Relaxed structures from a DFT study of these cases:
- the O-O pair (interstitial O) in RuAl (Pm-3m); CsCl type structure, 108-site supercell
- interstitial O in RuAl (Pm-3m); CsCl type structure, 108-site supercell

They can include metastable forms, forms that only their symmetry keeps from distorting, and reference structures, such as a clean host or a free molecule. Many lattices were held, and may come from another functional. Learned potentials proposed many of the starting structures, and made any amorphous part.

A supercell with interstitial O and interstitial O (54 Al, 2 O and 54 Ru atoms), relaxed in r2SCAN:
110
Lattice="8.9484 0 8.9484 0 8.9484 8.9484 -8.9484 0 8.9484" pbc="T T T"
Al -1.135 1.494 4.474
Al 1.538 1.481 4.474
Ru 0.03 3.004 5.992
Ru 2.989 2.977 5.974
Ru -0.003 5.969 5.975
Al -4.515 1.532 7.494
Al -1.445 1.497 7.483
Al 1.5 1.479 7.465
Al 4.477 1.489 7.464
Al -1.466 4.492 7.474
Al 1.488 4.478 7.478
Ru -2.989 0.007 8.924
Ru -2.978 2.986 8.925
Ru 2.972 2.994 8.935
Ru -0.007 5.973 8.946
Ru 5.959 0.007 8.973
Ru 0.003 2.983 8.952
Ru 5.97 2.986 8.972
Ru 2.983 5.963 8.952
Al -7.449 1.479 10.432
Al -4.472 1.489 10.433
Al -1.495 1.481 10.439
Al 1.472 1.516 10.424
Al 4.433 1.532 10.403
Al 7.504 1.497 10.414
Al -4.462 4.466 10.432
Al -1.49 4.464 10.422
Al 1.469 4.497 10.42
Al 4.449 4.493 10.424
Al -1.478 7.443 10.409
Al 1.502 7.456 10.422
Ru 0.019 0.001 11.935
Ru -5.96 2.977 11.923
Ru -2.978 2.979 11.919
Ru -0.019 2.995 11.925
Ru 2.939 3.027 11.89
Ru 5.978 3.052 11.885
Ru 5.964 5.947 11.935
Ru -2.953 5.957 11.899
Ru 0.005 5.96 11.924
Ru 2.97 5.984 11.925
Ru 0.008 8.918 11.899
Al -4.469 1.486 13.423
Al -1.498 1.49 13.423
Al 1.442 1.549 13.423
O 6.04 1.605 13.423
Al 4.223 1.743 13.423
Al -4.464 4.428 13.423
Al -7.454 4.471 13.423
Al -1.496 4.475 13.423
Al 1.477 4.489 13.423
Al 4.417 4.524 13.423
Al 7.518 4.5 13.423
Al -4.476 7.101 13.423
Al -1.456 7.421 13.423
Al 1.491 7.461 13.423
Al 4.476 7.464 13.423
Ru 0.019 0.001 14.91
Ru -2.978 2.979 14.926
Ru -0.019 2.995 14.92
Ru -5.987 5.935 14.941
Ru 5.964 5.947 14.91
Ru -2.953 5.957 14.946
Ru 0.005 5.96 14.921
Ru 2.97 5.984 14.92
Ru 0.008 8.918 14.946
Ru 2.986 8.944 14.926
Ru 5.97 8.944 14.919
Ru 2.939 3.027 14.955
Ru 5.978 3.052 14.96
Ru -2.957 8.922 15.009
Al -1.495 1.481 16.406
Al 1.472 1.516 16.421
Al -4.462 4.466 16.414
Al -1.49 4.464 16.423
Al 1.469 4.497 16.426
Al 4.449 4.493 16.421
Al -7.475 7.431 16.422
Al -4.48 7.41 16.431
Al -1.478 7.443 16.436
Al 1.502 7.456 16.423
Al 4.485 7.461 16.406
Al 7.444 7.47 16.4
Ru 0.003 2.983 17.893
Ru 2.972 2.994 17.91
Ru -2.981 5.962 17.909
Ru -0.007 5.973 17.899
Ru 2.983 5.963 17.893
Ru 5.968 5.962 17.885
Ru -5.969 8.944 17.873
Ru 0.004 8.946 17.909
Ru 2.98 8.944 17.921
Al -1.466 4.492 19.372
Al 1.488 4.478 19.368
Al 1.474 7.431 19.372
Al 4.469 7.41 19.363
Al -4.463 7.461 19.387
Al -1.504 7.47 19.394
Ru 2.914 8.936 20.834
Ru 5.992 8.922 20.785
Ru 0.03 3.004 20.853
Ru 2.961 5.935 20.853
Ru -0.003 5.969 20.871
Ru -5.962 8.944 20.868
Ru -2.978 8.944 20.875
Al 1.465 7.396 22.371
Al -1.492 7.458 22.371
O 4.361 8.874 22.371
Ru 2.914 8.936 23.908
Ru 0.004 8.946 26.833

A supercell with interstitial O and interstitial O (54 Al, 2 O and 54 Ru atoms), relaxed in r2SCAN:
110
Lattice="8.9484 0 8.9484 0 8.9484 8.9484 -8.9484 0 8.9484" pbc="T T T"
Ru -0.029 0 2.976
Ru 0.001 2.976 2.98
Al -1.487 1.52 4.474
Al 1.484 1.478 4.474
Ru -2.977 0 6.01
Ru -0.029 0 5.973
Ru 2.983 0 5.968
Ru -2.961 3.007 5.983
Ru 0.001 2.976 5.968
Ru 2.983 2.965 5.968
Ru -0.022 5.941 5.983
Ru -5.966 0 6.18
Al -1.487 1.498 7.468
Al 1.49 1.482 7.456
Al 4.476 1.482 7.456
Al -4.452 1.563 7.501
Al -1.491 4.474 7.466
Al 1.478 4.461 7.465
Ru -5.966 0 8.93
Ru -2.983 0 8.934
Ru -0.009 2.99 8.937
Ru 2.983 2.999 8.929
Ru -2.974 5.959 8.937
Ru 0.001 0 8.963
Ru 2.983 0 8.967
Ru 5.965 0 8.963
Ru -5.966 2.999 8.968
Ru -2.974 2.99 8.96
Ru 2.983 5.949 8.968
Ru -0.009 5.959 8.96
Al -7.459 1.482 10.441
Al -4.472 1.482 10.441
Al -1.495 1.498 10.429
Al 7.461 1.498 10.429
Al 1.47 1.563 10.396
Al 4.496 1.563 10.396
Al -4.461 4.461 10.432
Al -1.491 4.474 10.431
Al 1.478 4.487 10.432
Al 4.487 4.487 10.432
Al -1.487 7.45 10.429
Al 1.49 7.467 10.441
Ru 2.983 0 11.717
Ru -5.966 0 11.929
Ru -2.954 0 11.924
Ru -0.006 0 11.886
Ru 5.971 0 11.886
Ru -5.966 2.965 11.929
Ru -2.984 2.976 11.928
Ru -0.022 3.007 11.913
Ru 2.983 3.022 11.893
Ru 5.988 3.007 11.913
Ru -5.966 5.926 11.893
Ru -2.961 5.941 11.913
Ru 0.001 5.972 11.928
Ru 2.983 5.983 11.929
O 1.568 0 13.423
O 4.398 0 13.423
Al -4.467 1.478 13.423
Al -1.496 1.52 13.423
Al 1.489 1.8 13.423
Al 4.477 1.8 13.423
Al -7.46 4.43 13.423
Al -4.471 4.43 13.423
Al -1.491 4.474 13.423
Al 1.488 4.519 13.423
Al 4.478 4.519 13.423
Al 7.457 4.474 13.423
Al -4.471 7.148 13.423
Al -1.487 7.429 13.423
Al 1.484 7.47 13.423
Al 4.482 7.47 13.423
Ru -2.954 0 14.921
Ru -2.984 2.976 14.917
Ru -0.022 3.007 14.932
Ru -2.961 5.941 14.932
Ru 0.001 5.972 14.917
Ru 2.983 5.983 14.917
Ru 5.965 5.972 14.917
Ru -0.006 0 14.959
Ru 2.983 3.022 14.953
Ru -5.966 5.926 14.953
Al -1.495 1.498 16.416
Al 1.47 1.563 16.449
Al -4.461 4.461 16.413
Al -1.491 4.474 16.414
Al 1.478 4.487 16.413
Al 4.487 4.487 16.413
Al -7.479 7.386 16.449
Al -4.452 7.386 16.449
Al -1.487 7.45 16.416
Al 1.49 7.467 16.404
Al 4.476 7.467 16.404
Al 7.453 7.45 16.416
Ru 0.001 0 17.883
Ru -2.974 2.99 17.885
Ru -0.009 2.99 17.909
Ru 2.983 5.949 17.877
Ru -2.974 5.959 17.909
Ru -0.009 5.959 17.885
Al 1.47 7.386 19.345
Al 4.496 7.386 19.345
Al -1.491 4.474 19.379
Al 1.478 4.461 19.38
Al -4.472 7.467 19.389
Al -1.495 7.45 19.377
Ru -0.022 5.941 20.862
Ru -2.984 5.972 20.877
Al 1.489 7.148 22.371
Al -1.496 7.429 22.371

A supercell with interstitial O and interstitial O (54 Al, 2 O and 54 Ru atoms), relaxed in r2SCAN:
110
Lattice="8.9484 0 8.9484 0 8.9484 8.9484 -8.9484 0 8.9484" pbc="T T T"
Al -1.471 1.523 4.16
Al 1.505 1.485 4.424
Ru 2.952 0.001 5.971
O -1.46 1.521 5.971
Ru 0.045 3.023 5.968
Ru 2.951 2.971 5.968
Ru -0.011 5.933 5.97
Al -4.491 1.527 7.507
Al 1.512 1.48 7.508
Al 4.468 1.486 7.453
Al -1.482 4.497 7.512
Al 1.49 4.476 7.487
Al -1.486 1.493 7.78
Ru 2.987 2.994 8.947
Ru 2.981 5.961 8.95
Ru -2.999 3.005 8.978
Ru 0.02 3.001 8.975
Ru 0.001 5.978 8.954
Al -7.452 1.479 10.429
Al -4.479 1.485 10.44
Al 1.486 1.512 10.438
Al 4.469 1.538 10.419
Al 7.465 1.503 10.388
Al -4.481 4.477 10.444
Al -1.485 4.47 10.437
Al 1.49 4.498 10.437
Al 4.466 4.491 10.428
Al -1.485 7.442 10.425
Al 1.502 7.459 10.427
Al -1.489 1.479 10.485
Ru -5.961 2.976 11.92
Ru -2.983 2.973 11.941
Ru -0.005 2.994 11.938
Ru 2.953 3.018 11.906
Ru 5.966 3.022 11.892
Ru -2.966 5.936 11.909
Ru 0.008 5.957 11.922
Ru 2.98 5.977 11.932
Ru 0 8.927 11.903
Al -4.482 1.482 13.43
Al -1.483 1.484 13.432
Al 1.478 1.542 13.429
Al 4.454 1.806 13.391
Al -4.476 4.429 13.435
Al -7.452 4.476 13.402
Al -1.487 4.474 13.429
Al 1.486 4.485 13.435
Al 4.466 4.526 13.411
Al 7.463 4.495 13.376
Al -4.48 7.134 13.421
Al -1.474 7.407 13.387
Al 1.494 7.456 13.407
Al 4.474 7.466 13.437
Ru -2.984 2.976 14.916
Ru -0.002 2.996 14.919
Ru 2.983 3.011 14.935
Ru 5.958 3.042 14.931
Ru -5.987 5.937 14.934
Ru -2.96 5.959 14.936
Ru 0.008 5.987 14.918
Ru 2.98 5.979 14.917
Ru 5.975 5.951 14.915
Ru -5.987 8.945 14.947
Ru 0.022 8.916 14.917
Ru 5.966 8.945 14.918
Ru -2.983 8.903 14.96
Al -1.491 1.477 16.396
Al 1.488 1.507 16.407
Al -4.474 4.466 16.396
Al -1.481 4.471 16.409
Al 1.481 4.487 16.404
Al 4.468 4.489 16.421
Al -7.468 7.438 16.404
Al -4.482 7.408 16.43
Al 1.502 7.459 16.425
Al 4.476 7.463 16.394
Al 7.455 7.468 16.399
Al -1.484 7.432 16.455
Ru -2.982 2.991 17.878
Ru 0.003 2.982 17.885
Ru 2.974 2.992 17.906
Ru -2.983 5.953 17.909
Ru 0.002 5.964 17.901
Ru 2.982 5.96 17.884
Ru 5.966 5.969 17.894
Ru -5.974 8.945 17.875
Ru -3.006 8.926 17.904
Ru 0.022 8.928 17.925
Ru 2.994 8.944 17.929
Ru 5.957 8.947 17.912
Al -1.483 4.486 19.372
Al 1.492 4.477 19.364
Al 1.492 7.427 19.387
Al 4.465 7.402 19.365
Al -4.485 7.453 19.391
Al -1.491 7.467 19.397
Ru 0.03 3.008 20.844
Ru 2.938 8.946 20.84
Ru 5.973 8.931 20.82
Ru 2.963 5.939 20.862
Ru -2.984 5.985 20.872
Ru -0.005 5.967 20.869
Ru -5.964 8.943 20.867
Ru -2.982 8.946 20.886
Ru 0.032 8.946 20.891
O 4.443 8.943 22.341
Al 1.471 7.406 22.383
Al -1.485 7.461 22.376
Ru 0.031 8.943 23.861
Ru 0.003 8.946 26.832
